Relaxed crystal structures

Sb2PSe2 (C2/m), relaxed in r2SCAN+D4:
{"group": "C2/m", "cell": {"a": 11.066, "b": 3.966, "c": 12.934, "beta": 114.03}, "sites": [["Sb", "4i", 0.0863, 0, 0.3975], ["Sb", "4i", 0.2971, 0, 0.8462], ["P", "4i", 0.1039, 0, 0.0115], ["Se", "4i", 0.3275, 0, 0.4189], ["Se", "4i", 0.4854, 0, 0.7725]]}

Bi2AsSe2 (C2/m), relaxed in r2SCAN+rVV10:
{"group": "C2/m", "cell": {"a": 11.125, "b": 4.14, "c": 13.079, "beta": 112.75}, "sites": [["Bi", "4i", 0.0855, 0, 0.397], ["Bi", "4i", 0.2804, 0, 0.8401], ["As", "4i", 0.1127, 0, 0.0081], ["Se", "4i", 0.3342, 0, 0.4169], ["Se", "4i", 0.4844, 0, 0.77]]}

Bi2SbTe2 (C2/m), relaxed in r2SCAN+D4:
{"group": "C2/m", "cell": {"a": 12.102, "b": 4.421, "c": 13.832, "beta": 112.25}, "sites": [["Bi", "4i", 0.0927, 0, 0.4013], ["Bi", "4i", 0.2822, 0, 0.8377], ["Sb", "4i", 0.1202, 0, 0.0074], ["Te", "4i", 0.3355, 0, 0.4124], ["Te", "4i", 0.4854, 0, 0.7688]]}
